Relaxed crystal structures

Ti3Mo13 (Amm2), relaxed in r2SCAN:
{"group": "Amm2", "cell": {"a": 6.302, "b": 8.889, "c": 8.915}, "sites": [["Ti", "2a", 0, 0, 0], ["Ti", "4c", 0.2523, 0, 0.256], ["Mo", "2a", 0, 0, 0.5056], ["Mo", "2b", 0.5, 0, 0.0033], ["Mo", "2b", 0.5, 0, 0.5079], ["Mo", "4c", 0.2511, 0, 0.752], ["Mo", "4d", 0, 0.2484, 0.7547], ["Mo", "4e", 0.5, 0.249, 0.7553], ["Mo", "8f", 0.2505, 0.2499, 0.5032]]}

TiMo2Si (P42/mmc), relaxed in r2SCAN:
{"group": "P4_2/mmc", "cell": {"a": 4.938, "c": 4.813}, "sites": [["Ti", "2e", 0, 0, 0.25], ["Si", "2c", 0, 0.5, 0], ["Mo", "4k", 0.2486, 0.5, 0.5]]}

TiMo6Mn (R-3m), relaxed in r2SCAN:
{"group": "R-3m", "cell": {"a": 8.832, "c": 5.418}, "sites": [["Mn", "3a", 0, 0, 0], ["Ti", "3b", 0, 0, 0.5], ["Mo", "9d", 0.5, 0, 0.5], ["Mo", "9e", 0.5, 0, 0]]}

TiMo6Mn (R-3m), relaxed in PBEsol:
{"group": "R-3m", "cell": {"a": 8.732, "c": 5.346}, "sites": [["Mn", "3a", 0, 0, 0], ["Ti", "3b", 0, 0, 0.5], ["Mo", "9d", 0.5, 0, 0.5], ["Mo", "9e", 0.5, 0, 0]]}

TiMo2Fe (F-43m), relaxed in r2SCAN:
{"group": "F-43m", "cell": {"a": 6.149}, "sites": [["Fe", "4a", 0, 0, 0], ["Mo", "4b", 0.5, 0.5, 0.5], ["Ti", "4c", 0.25, 0.25, 0.25], ["Mo", "4d", 0.75, 0.75, 0.75]]}

TiMo4Fe3 (R-3m), relaxed in r2SCAN:
{"group": "R-3m", "cell": {"a": 8.597, "c": 5.344}, "sites": [["Mo", "3a", 0, 0, 0], ["Ti", "3b", 0, 0, 0.5], ["Mo", "9d", 0.5, 0, 0.5], ["Fe", "9e", 0.5, 0, 0]]}

TiMo4Fe3 (R-3m), relaxed in PBEsol:
{"group": "R-3m", "cell": {"a": 8.482, "c": 5.228}, "sites": [["Mo", "3a", 0, 0, 0], ["Ti", "3b", 0, 0, 0.5], ["Mo", "9d", 0.5, 0, 0.5], ["Fe", "9e", 0.5, 0, 0]]}

TiMo4Co3 (R-3m), relaxed in r2SCAN:
{"group": "R-3m", "cell": {"a": 8.59, "c": 5.269}, "sites": [["Mo", "3a", 0, 0, 0], ["Ti", "3b", 0, 0, 0.5], ["Mo", "9d", 0.5, 0, 0.5], ["Co", "9e", 0.5, 0, 0]]}

TiMo4Mn3 (R-3m), relaxed in r2SCAN:
{"group": "R-3m", "cell": {"a": 8.679, "c": 5.35}, "sites": [["Mo", "3a", 0, 0, 0], ["Ti", "3b", 0, 0, 0.5], ["Mo", "9d", 0.5, 0, 0.5], ["Mn", "9e", 0.5, 0, 0]]}

TiMo6Co (R-3m), relaxed in r2SCAN:
{"group": "R-3m", "cell": {"a": 8.819, "c": 5.379}, "sites": [["Co", "3a", 0, 0, 0], ["Ti", "3b", 0, 0, 0.5], ["Mo", "9d", 0.5, 0, 0.5], ["Mo", "9e", 0.5, 0, 0]]}
